Relaxed structures from a DFT study of the aqueous equilibrium [Pb(H2O)6]²⁺ + C2H3N3 ⇌ [Pb(C2H3N3)(H2O)5]²⁺ + H2O; ligand, in any protonation state: 1,2,4-triazole

They can include metastable forms and fragments. Learned potentials proposed many of the starting structures.

A dissolved species (10 H, 5 O and 1 Pb atoms, charge +2, singlet), relaxed in B3LYP-D4 in a continuum of water:
16
pbc="F F F"
Pb -0.85 0.643 -0.34
O 1.254 1.645 -1.46
O 1.03 -0.895 0.231
O 0.248 1.496 1.891
O -1.968 -1.393 0.851
O -0.715 -0.961 -2.363
H -2.735 -1.133 1.387
H 2.065 1.259 -1.087
H 0.811 2.271 1.728
H -0.958 -1.87 -2.117
H 1.266 -0.792 1.169
H -0.416 1.803 2.53
H 1.341 2.602 -1.314
H 0.189 -1.031 -2.712
H 0.794 -1.832 0.128
H -1.356 -1.813 1.478

A dissolved species (12 H, 6 O and 1 Pb atoms, charge +2, singlet), relaxed in B3LYP-D4 in a continuum of water:
19
pbc="F F F"
Pb 0.718 0.581 0.245
O -1.292 2.317 0.122
O 1.176 -1.665 1.59
O -1.191 -0.895 -0.371
O -0.654 0.371 2.574
O 1.946 -1.161 -1.339
O 0.132 1.168 -2.275
H -1.931 2.169 0.838
H -0.943 -1.833 -0.317
H 0.391 2.075 -2.506
H -1.599 0.216 2.414
H 0.563 -1.547 2.336
H 2.642 -0.747 -1.876
H -1.436 -0.748 -1.3
H 0.869 -2.468 1.138
H -1.803 2.203 -0.695
H -0.624 1.181 3.109
H 2.41 -1.82 -0.797
H 0.625 0.603 -2.891

A dissolved species (6 H, 3 O and 1 Pb atoms, charge +2, singlet), relaxed in B3LYP-D4 in a continuum of water:
10
pbc="F F F"
Pb -1.563 0.427 -0.38
O 0.415 0.139 -1.798
O 0.057 1.555 1.086
O -0.663 -1.605 0.678
H 1.22 -0.073 -1.295
H 0.633 0.937 -2.312
H -0.252 1.652 2.004
H 0.909 1.09 1.148
H -1.052 -2.421 0.318
H 0.297 -1.701 0.551

A dissolved species (12 H, 6 O and 1 Pb atoms, charge +2, singlet), relaxed in B3LYP-D4 in a continuum of water:
19
pbc="F F F"
Pb 0.033 1 0.194
O 0.051 -1.405 -0.423
O -2.368 0.639 -0.906
O 0.295 1.348 -2.395
O 2.505 0.409 -0.49
O -1.877 -0.185 1.766
O 1.405 -0.22 2.174
H 1.145 -1.153 2.241
H 0.833 -1.615 -0.963
H -2.758 0.15 -0.159
H -2.062 0.31 2.58
H 2.919 0.177 0.358
H 0.916 0.715 -2.789
H 3.009 1.171 -0.817
H -2.378 0.017 -1.651
H -0.713 -1.643 -0.974
H 1.185 0.158 3.04
H -1.593 -1.063 2.068
H -0.547 1.189 -2.853

A dissolved species (16 H, 8 O and 1 Pb atoms, charge +2, singlet), relaxed in B3LYP-D4 in a continuum of water:
25
pbc="F F F"
Pb 0.079 0.17 -0.036
O -2.15 -1.117 -1.187
O 2.587 1.066 -0.344
O 0.289 0.77 -2.651
O 1.421 -1.446 1.815
O -1.954 -0.786 1.598
O 0.462 1.885 2.01
O 1.054 -2.271 -0.874
O -1.652 2.193 -0.406
H -1.946 -1.93 -1.675
H -2.667 -0.576 -1.805
H 2.981 1.267 0.521
H 3.153 0.369 -0.714
H -0.209 0.121 -3.174
H 1.202 0.696 -2.972
H 0.879 -1.702 2.579
H 2.223 -1.055 2.196
H -2.471 -0.062 1.985
H -2.434 -1.03 0.783
H -0.356 2.369 2.209
H 0.663 1.396 2.824
H 1.464 -2.4 0.001
H 1.798 -2.181 -1.49
H -1.969 2.197 -1.323
H -2.45 2.058 0.13

A dissolved species (16 H, 8 O and 1 Pb atoms, charge +2, singlet), relaxed in B3LYP-D4 in a continuum of water:
25
pbc="F F F"
Pb 0.106 -0.058 0.016
O -2.008 -1.209 -1.311
O 2.682 0.764 -0.172
O 0.414 0.933 -2.488
O 1.36 -1.372 2.012
O -1.854 -0.97 1.676
O 0.297 2.034 1.801
O 1.119 -2.256 -1.128
O -1.807 2.011 -0.098
H -1.712 -1.865 -1.962
H -2.483 -0.543 -1.834
H 3.293 0.01 -0.138
H 2.901 1.291 0.612
H -0.09 0.406 -3.128
H 1.338 0.846 -2.77
H 0.754 -1.467 2.764
H 2.094 -0.836 2.354
H -2.254 -0.256 2.197
H -2.515 -1.182 0.996
H -0.541 2.393 1.455
H 0.099 1.764 2.712
H 1.899 -2.565 -0.639
H 1.449 -2.059 -2.019
H -1.826 2.487 -0.943
H -2.716 1.7 0.035

A dissolved species with 12 outer waters (40 H, 20 O and 1 Pb atoms, charge +2, singlet), relaxed in B3LYP-D4 in a continuum of water:
61
pbc="F F F"
Pb -0.182 0.113 -0.017
O -2.104 -0.998 -1.726
O 2.29 1.265 0.094
O -0.605 1.956 -1.935
O 1.214 -1.599 1.683
O -2.217 -1.016 1.642
O -0.872 2.205 1.691
O 1.308 -1.45 -1.629
O -2.717 2.723 -0.262
H -1.728 -1.908 -1.668
H -1.844 -0.636 -2.604
H 2.877 0.477 0.143
H 2.259 1.664 1
H -0.775 1.426 -2.749
H 0.278 2.387 -2.057
H 0.563 -2.335 1.734
H 1.183 -1.119 2.545
H -2.094 -0.496 2.47
H -2.977 -0.62 1.163
H -1.607 2.502 1.097
H -1.283 1.728 2.446
H 2.219 -1.46 -1.269
H 1.345 -1.386 -2.611
H -2.031 2.552 -0.945
H -3.24 1.89 -0.234
O -3.933 0.192 -0.151
H -3.396 -0.289 -0.83
H -4.861 -0.004 -0.349
O 2.876 4.551 3.632
H 2.436 4.841 4.448
H 2.844 5.327 3.051
O 1.737 2.303 2.526
H 0.815 2.502 2.247
H 2.108 3.13 2.916
O 1.134 0.039 3.886
H 1.465 0.89 3.495
H 1.662 -0.119 4.683
O 0.873 -1.55 -4.327
H 1.506 -1.559 -5.06
H 0.426 -2.437 -4.329
O -0.543 -3.862 -4.044
H -0.087 -4.693 -4.248
H -0.646 -3.858 -3.066
O 1.953 2.879 -2.066
H 2.2 2.353 -1.266
H 2.11 3.804 -1.824
O -0.664 -3.326 -1.331
H 0.143 -2.76 -1.356
H -0.807 -3.513 -0.375
O 3.407 -1.256 0.143
H 2.736 -1.542 0.811
H 4.247 -1.671 0.389
O -1.544 0.528 3.794
H -0.601 0.318 4.006
H -1.994 0.682 4.637
O -0.918 -3.363 1.424
H -1.229 -4.063 2.017
H -1.529 -2.594 1.554
O -1.143 0.221 -3.99
H -1.647 0.406 -4.797
H -0.393 -0.37 -4.253

A dissolved species with 12 outer waters (36 H, 18 O and 1 Pb atoms, charge +2, singlet), relaxed in B3LYP-D4 in a continuum of water:
55
pbc="F F F"
Pb 0.728 0.212 0.478
O -1.216 2.044 -0.089
O 0.843 -2.255 1.475
O -1.099 -0.962 -0.747
O -0.79 0.252 2.665
O 2.318 -1.415 -1.015
O 1.327 1.515 -1.85
H -2.074 1.983 0.396
H -0.728 -1.837 -1.03
H 1.627 2.403 -1.531
H -1.634 -0.062 2.258
H 0.291 -2.383 2.29
H 2.817 -0.931 -1.714
H -1.251 -0.424 -1.561
H 0.497 -2.856 0.789
H -1.417 1.865 -1.03
H -0.961 1.193 2.919
H 2.969 -1.732 -0.348
H 2.105 1.101 -2.289
O -0.613 -2.301 3.762
H -1.507 -2.63 3.523
H -0.679 -1.328 3.651
O -3.164 -3.116 2.859
H -3.893 -3.128 3.5
H -3.207 -3.977 2.414
O -1.477 2.883 3.151
H -2.287 2.702 2.631
H -0.907 3.394 2.539
O 2.171 3.866 -0.743
H 1.461 4.064 -0.085
H 2.197 4.64 -1.326
O 3.582 -2.294 1.278
H 3.949 -3.19 1.307
H 2.631 -2.394 1.516
O 3.031 -0.782 -5.53
H 2.231 -0.41 -5.934
H 2.897 -1.742 -5.563
O 3.414 0.123 -2.984
H 3.294 -0.201 -3.913
H 4.321 0.46 -2.929
O 0.306 -3.204 -1.175
H 0.265 -3.858 -1.887
H 1.133 -2.679 -1.31
O -3.499 1.873 1.439
H -3.522 0.888 1.451
H -4.354 2.164 1.089
O 0.047 4.131 1.021
H -0.407 4.97 0.846
H -0.456 3.448 0.506
O -2.961 -0.796 1.32
H -2.401 -0.981 0.534
H -3.099 -1.65 1.787
O -1.176 0.981 -2.655
H -1.449 1.137 -3.57
H -0.219 1.224 -2.586

A dissolved species with 12 outer waters (2 C, 27 H, 3 N and 12 O atoms, singlet), relaxed in B3LYP-D4 in a continuum of water:
44
pbc="F F F"
C 0.555 -2.3 0.379
N -0.267 -2.412 -0.667
C -1.357 -1.693 -0.299
N -1.242 -1.155 0.907
N -0.02 -1.553 1.326
H 1.548 -2.735 0.475
H -2.238 -1.554 -0.924
H 0.342 -1.261 2.274
O 0.27 1.237 -0.713
H -0.454 0.848 -0.199
H -0.1 2.066 -1.114
O -0.433 2.047 -4.427
H 0.054 1.265 -4.056
H -1.273 1.691 -4.754
O 2.675 1.09 0.581
H 3.282 1.732 0.185
H 1.831 1.187 0.075
O 0.796 -0.693 3.784
H -0.051 -0.549 4.269
H 1.124 0.22 3.579
O -0.648 3.415 -2.051
H -0.655 2.99 -2.947
H -1.573 3.639 -1.869
O 1.008 0.11 -3.17
H 0.803 -0.848 -3.259
H 0.747 0.356 -2.254
O -0.789 2.864 2.128
H -0.634 2.923 1.173
H -1.444 2.132 2.23
O -2.502 0.727 2.487
H -3.439 0.832 2.263
H -2.146 0.026 1.876
O 1.632 1.816 3.049
H 2.085 1.594 2.201
H 0.78 2.221 2.762
O 0.506 -2.652 -3.274
H 0.174 -2.679 -2.329
H -0.24 -2.939 -3.823
O 2.781 -4.222 -3.445
H 1.947 -3.698 -3.395
H 2.501 -5.14 -3.312
O -1.675 -0.153 4.957
H -2.173 -0.945 5.211
H -2.088 0.151 4.112

A dissolved species (2 C, 13 H, 3 N, 5 O and 1 Pb atoms, charge +2, singlet), relaxed in B3LYP-D4 in a continuum of water:
24
pbc="F F F"
Pb 1.436 -0.181 0.865
C -2.802 0.106 -0.681
N -2.25 0.707 -1.77
C -0.916 0.741 -1.551
N -0.672 0.186 -0.384
N -1.856 -0.215 0.169
H -3.868 -0.071 -0.554
H -0.182 1.161 -2.235
O -0.565 -1.062 2.436
O 1.979 2.063 -0.392
O 2.129 -0.753 -1.665
O 0.727 -2.672 -0.101
O 0.287 1.839 2.147
H -2.743 1.063 -2.59
H -1.292 -0.906 1.783
H -0.503 -2.027 2.52
H 1.783 2.826 0.177
H 2.925 2.14 -0.596
H 1.825 -1.678 -1.626
H 3.092 -0.808 -1.776
H -0.232 -2.82 -0.085
H 1.099 -3.394 0.43
H 0.929 2.32 2.694
H -0.327 1.437 2.783

A dissolved species (2 C, 11 H, 3 N, 4 O and 1 Pb atoms, charge +2, singlet), relaxed in B3LYP-D4 in a continuum of water:
21
pbc="F F F"
Pb 0.813 -1.29 -0.829
C 1.36 1.595 1.253
N 1.058 2.914 1.287
C 0.308 3.163 0.181
N 0.155 2.054 -0.503
N 0.819 1.067 0.176
H 1.952 1.071 2.001
H -0.093 4.141 -0.079
O -0.734 -3.344 -1.671
O 1.242 -1.869 1.695
O -1.389 -1.089 0.37
O -0.494 0.248 -2.446
H 1.339 3.587 2.002
H -1.412 -3.034 -2.293
H -1.236 -3.769 -0.956
H 0.384 -1.93 2.146
H 1.649 -2.743 1.811
H -1.772 -0.197 0.327
H -2.047 -1.668 -0.049
H -0.47 1.097 -1.933
H -1.431 -0.005 -2.489

A dissolved species (2 C, 9 H, 3 N, 3 O and 1 Pb atoms, charge +2, singlet), relaxed in B3LYP-D4 in a continuum of water:
18
pbc="F F F"
Pb 0.929 -1.668 -0.59
C -1.966 0.069 -1.316
N -0.815 0.061 -0.582
C -0.857 1.19 0.123
N -1.986 1.831 -0.185
N -2.705 1.138 -1.096
H -2.248 -0.723 -2.009
H -0.116 1.547 0.835
O 2.034 0.296 -1.844
O 1.876 -0.293 1.243
O -0.553 -2.288 1.434
H 1.91 1.158 -1.413
H 1.94 -0.782 2.081
H -0.132 -2.931 2.028
H -2.319 2.723 0.181
H -0.769 -1.527 1.998
H 2.781 0.004 1.047
H 2.996 0.195 -1.935

A dissolved species (2 C, 7 H, 3 N, 2 O and 1 Pb atoms, charge +2, singlet), relaxed in B3LYP-D4 in a continuum of water:
15
pbc="F F F"
Pb 1.909 1.311 -0.962
C -0.86 -1.766 0.81
N -0.29 -1.454 2.006
C 0.646 -0.514 1.751
N 0.643 -0.268 0.457
N -0.304 -1.054 -0.14
H -1.654 -2.499 0.684
H 1.286 -0.047 2.497
O -0.135 2.651 -0.617
O 0.537 -0.02 -2.499
H -0.065 0.521 -3.038
H -0.198 3.401 -1.234
H -0.522 -1.851 2.918
H -0.955 2.143 -0.744
H -0.037 -0.554 -1.888

A dissolved species (2 C, 13 H, 3 N, 5 O and 1 Pb atoms, charge +2, singlet), relaxed in B3LYP-D4 in a continuum of water:
24
pbc="F F F"
Pb 0.674 0.853 1.087
C -2.566 0.847 -0.731
N -3.201 0.11 -1.677
C -2.371 -0.924 -1.972
N -1.281 -0.829 -1.246
N -1.407 0.288 -0.465
H -2.967 1.751 -0.278
H -2.595 -1.701 -2.701
O 3.303 0.82 0.346
O 1.355 1.64 -1.488
O 2.109 -0.404 2.954
O 1.067 -1.31 -0.042
O -0.907 -0.745 2.485
H -4.118 0.295 -2.084
H 0.301 -1.391 -0.675
H 3.086 1.22 -0.516
H 3.838 1.484 0.808
H 1.08 2.551 -1.677
H 0.907 1.1 -2.158
H 1.533 -0.917 3.544
H 2.707 -1.061 2.56
H 1.87 -1.272 -0.587
H -0.615 -1.668 2.403
H -1.803 -0.738 2.11

A dissolved species (2 C, 9 H, 3 N, 3 O and 1 Pb atoms, charge +2, singlet), relaxed in B3LYP-D4 in a continuum of water:
18
pbc="F F F"
Pb -0.615 -1.675 0.83
C -0.633 1.878 1.482
N -0.668 3.048 0.801
C -0.696 2.723 -0.519
N -0.679 1.417 -0.647
N -0.64 0.888 0.615
H -0.604 1.789 2.566
H -0.727 3.45 -1.328
O 1.789 -1.066 0.766
O 0.443 -3.761 -0.354
O -0.594 -1.109 -1.566
H -0.675 3.987 1.202
H -0.679 -0.117 -1.579
H 1.995 -0.347 0.144
H 2.331 -1.82 0.474
H 0.991 -4.299 0.241
H 1.03 -3.528 -1.092
H -1.369 -1.457 -2.038

A dissolved species (2 C, 11 H, 3 N, 4 O and 1 Pb atoms, charge +2, singlet), relaxed in B3LYP-D4 in a continuum of water:
21
pbc="F F F"
Pb 1.339 0.36 -0.693
C -2.572 -2.141 -0.598
N -1.826 -3.175 -0.212
C -0.575 -2.659 -0.142
N -0.525 -1.372 -0.464
N -1.803 -1.057 -0.752
H -3.647 -2.137 -0.773
H 0.312 -3.221 0.147
O 2.393 -1.274 1.015
O -0.902 1.57 -1.342
O 0.265 0.933 1.494
O 1.869 2.882 0.268
H 0.499 1.876 1.579
H -0.888 1.925 -2.246
H 2.087 -1.074 1.915
H 1.623 3.566 -0.376
H 2.807 3.045 0.459
H -1.078 2.335 -0.77
H -2.032 -0.098 -1.039
H -0.706 0.904 1.477
H 3.36 -1.189 1.054

A dissolved species (2 C, 11 H, 3 N, 4 O and 1 Pb atoms, charge +2, singlet), relaxed in B3LYP-D4 in a continuum of water:
21
pbc="F F F"
Pb -1.841 0.564 -0.156
C 2.515 -0.573 -0.662
N 2.52 -0.784 0.682
C 1.27 -0.506 1.117
N 0.54 -0.144 0.084
N 1.321 -0.184 -1.039
H 3.381 -0.711 -1.307
H 0.94 -0.575 2.15
O -0.806 0.573 -2.532
O -1.859 -2.025 -0.532
O -1.625 -0.063 2.383
O -0.51 2.747 0.408
H -1.588 -1.026 2.508
H -1.028 3.547 0.219
H -0.774 1.471 -2.901
H -2.653 -2.3 -1.018
H 3.311 -1.089 1.252
H -2.426 0.216 2.855
H 0.131 0.343 -2.301
H -1.116 -2.322 -1.083
H 0.296 2.841 -0.125

A dissolved species (2 C, 11 H, 3 N, 4 O and 1 Pb atoms, charge +2, singlet), relaxed in B3LYP-D4 in a continuum of water:
21
pbc="F F F"
Pb 0.357 0.144 1.612
C 0.405 0.181 -2.993
N 1.514 0.962 -2.896
C 1.761 1.109 -1.573
N 0.845 0.45 -0.898
N -0.011 -0.137 -1.79
H -0.05 -0.122 -3.934
H 2.585 1.684 -1.154
O -1.698 -0.459 3.219
O -1.322 1.991 0.895
O 1.566 -2.124 1.048
O -1.302 -1.186 0.325
H -1.881 2.262 1.643
H -2.202 -0.862 0.49
H 0.966 -2.711 0.559
H -1.977 -1.382 3.108
H 2.053 1.359 -3.667
H -1.449 -0.388 4.155
H -0.861 2.801 0.622
H 1.798 -2.621 1.85
H -1.096 -0.952 -0.62

A dissolved species (2 C, 13 H, 3 N, 5 O and 1 Pb atoms, charge +2, singlet), relaxed in B3LYP-D4 in a continuum of water:
24
pbc="F F F"
Pb -1.105 -0.539 -0.956
C 2.263 0.374 2.025
N 3.021 0.684 0.939
C 2.227 0.5 -0.143
N 1.044 0.098 0.267
N 1.063 0.017 1.633
H 2.618 0.423 3.052
H 2.533 0.662 -1.174
O -3.874 -0.271 -0.574
O -1.409 1.943 -0.309
O 0.111 -2.893 -0.425
O -1.536 -0.757 1.574
O 0.253 0.76 -2.901
H 3.994 0.992 0.937
H -0.634 -0.548 1.93
H -4.279 0.387 -1.161
H -4.065 0.052 0.322
H -2.355 2.129 -0.193
H -1.007 2.158 0.549
H 0.123 -3.479 -1.199
H 1.046 -2.775 -0.19
H -1.703 -1.682 1.815
H 0.97 0.213 -3.259
H 0.698 1.553 -2.561

A dissolved species with 12 outer waters (2 C, 33 H, 3 N, 15 O and 1 Pb atoms, charge +2, singlet), relaxed in B3LYP-D4 in a continuum of water:
54
pbc="F F F"
Pb 1.467 -2.086 -1.742
C -1.3 -0.028 -2.198
N 0.033 -0.084 -1.928
C 0.317 1.102 -1.389
N -0.796 1.83 -1.353
N -1.838 1.127 -1.856
H -1.867 -0.845 -2.639
H 1.283 1.439 -1.025
O 3.148 -0.363 -2.649
O 2.114 -0.979 0.293
O -0.561 -2.52 -0.238
H 2.701 0.216 -3.313
H 2.361 -1.556 1.066
H -0.398 -3.318 0.327
H -0.959 2.737 -0.89
H -0.649 -1.769 0.406
H 2.815 -0.292 0.177
H 3.429 0.227 -1.912
O -0.193 -4.565 1.531
H -0.126 -3.926 2.28
H 0.68 -4.982 1.478
O 3.829 1.016 -0.349
H 3.437 1.901 -0.139
H 4.759 1.061 -0.08
O 2.594 -2.546 2.418
H 1.712 -2.502 2.861
H 3.219 -2.157 3.049
O -3.714 -0.514 1.169
H -3.893 0.336 0.711
H -3.668 -1.19 0.453
O 0 -2.455 3.291
H -0.434 -1.723 2.776
H -0.312 -2.378 4.205
O 2.681 3.446 0.182
H 2.544 3.644 1.122
H 1.813 3.589 -0.228
O -0.03 1.949 1.952
H -0.656 2.578 1.527
H 0.8 2.059 1.462
O -1.831 3.593 0.586
H -2.708 3.168 0.435
H -2.009 4.524 0.784
O -1.023 -0.597 1.624
H -0.649 0.314 1.703
H -2.004 -0.493 1.53
O -3.298 -2.465 -0.789
H -2.327 -2.574 -0.655
H -3.684 -3.32 -0.543
O 1.809 1.114 -4.543
H 2.354 1.658 -5.133
H 1.178 1.737 -4.148
O -3.946 1.948 -0.175
H -4.793 2.255 -0.533
H -3.412 1.658 -0.951

A dissolved species with 12 outer waters (2 C, 35 H, 3 N, 16 O and 1 Pb atoms, charge +2, singlet), relaxed in B3LYP-D4 in a continuum of water:
57
pbc="F F F"
Pb -1.808 -0.321 0.287
C 2.681 -0.589 -0.356
N 2.644 -1.442 0.698
C 1.358 -1.46 1.112
N 0.649 -0.655 0.349
N 1.482 -0.098 -0.584
H 3.583 -0.347 -0.916
H 0.98 -2.052 1.942
O -0.773 0.386 -2.074
O -1.672 -2.959 0.017
O -1.35 -0.94 2.704
O -1.223 1.999 1.241
H -1.806 -1.8 2.868
H -1.663 2.667 0.659
H -1.094 1.255 -2.424
H -2.338 -3.09 -0.704
H 3.449 -1.979 1.114
H -1.789 -0.24 3.243
H 0.173 0.49 -1.822
H -0.811 -3.195 -0.411
H -0.252 2.191 1.141
O 5.206 -1.564 4.206
H 6.018 -1.836 4.663
H 4.499 -1.726 4.851
O 4.763 -2.781 1.786
H 4.937 -2.409 2.686
H 4.608 -3.729 1.925
O -2.218 1.444 3.754
H -3.168 1.633 3.775
H -1.906 1.783 2.881
O -2.445 -3.443 2.599
H -1.937 -4.151 3.022
H -2.147 -3.432 1.658
O -3.229 -3.138 -2.23
H -3.977 -2.522 -2.26
H -2.511 -2.698 -2.746
O 0.477 4.308 -3.387
H 0.575 4.555 -2.436
H 1.273 3.797 -3.601
O -2.167 3.866 -0.515
H -2.977 4.39 -0.426
H -2.173 3.489 -1.43
O 0.407 4.83 -0.683
H 0.568 5.724 -0.344
H -0.555 4.651 -0.543
O -0.989 -1.989 -3.345
H -0.919 -1.067 -2.987
H -0.816 -1.925 -4.296
O 1.361 2.623 0.697
H 1.536 1.93 0.035
H 1.142 3.433 0.18
O 0.547 -3.419 -1.537
H 0.094 -2.966 -2.287
H 0.653 -4.338 -1.826
O -1.707 2.772 -2.963
H -0.925 3.322 -3.239
H -2.314 2.762 -3.718

A dissolved species with 12 outer waters (2 C, 37 H, 3 N, 17 O and 1 Pb atoms, charge +2, singlet), relaxed in B3LYP-D4 in a continuum of water:
60
pbc="F F F"
Pb -0.198 1.474 -0.471
C 2.096 -1.924 -2.368
N 2.033 -2.519 -1.149
C 1.346 -1.668 -0.356
N 1.008 -0.608 -1.059
N 1.481 -0.763 -2.334
H 2.589 -2.359 -3.235
H 1.113 -1.839 0.692
O -0.776 0.765 -3.303
O 1.859 2.147 -2.412
O -2.375 -0.03 -0.531
O -0.368 0.194 1.662
O 1.958 2.009 0.883
H 2.428 -3.449 -0.877
H 0.011 0.184 -3.32
H -1.548 0.156 -3.341
H 1.327 2.606 -3.104
H 1.961 1.228 -2.725
H -2.684 -0.277 -1.433
H -3.12 0.431 -0.085
H 0.108 0.554 2.447
H -1.284 0.014 1.986
H 2.694 2.385 0.338
H 2.339 1.257 1.4
O 1.07 3.646 2.902
H 1.384 3.153 2.105
H 0.23 4.049 2.635
O -4.338 1.22 0.984
H -5.276 1.013 0.842
H -4.3 2.186 1.07
O 3.091 -4.992 -0.49
H 3.721 -4.973 0.248
H 2.425 -5.648 -0.227
O -2.808 -1.037 -3.045
H -3.613 -1.204 -3.557
H -2.385 -1.919 -2.87
O -2.838 -0.245 2.783
H -3.468 0.265 2.224
H -3.113 -1.172 2.709
O -1.506 -3.294 -2.284
H -1.537 -3.116 -1.31
H -0.57 -3.229 -2.527
O 2.869 0.04 2.563
H 2.162 0.259 3.21
H 2.653 -0.851 2.25
O -1.711 0.722 5.126
H -1.799 0.061 5.83
H -2.19 0.343 4.353
O 0.774 1.127 4.019
H 0.806 2.084 3.784
H -0.07 0.985 4.512
O -1.9 -2.595 0.338
H -1.153 -2.609 0.954
H -2.051 -1.638 0.144
O 3.777 3.143 -0.806
H 3.197 2.819 -1.537
H 4.623 2.686 -0.924
O 0.022 3.203 -4.174
H 0.241 3.218 -5.117
H -0.417 2.332 -4.02
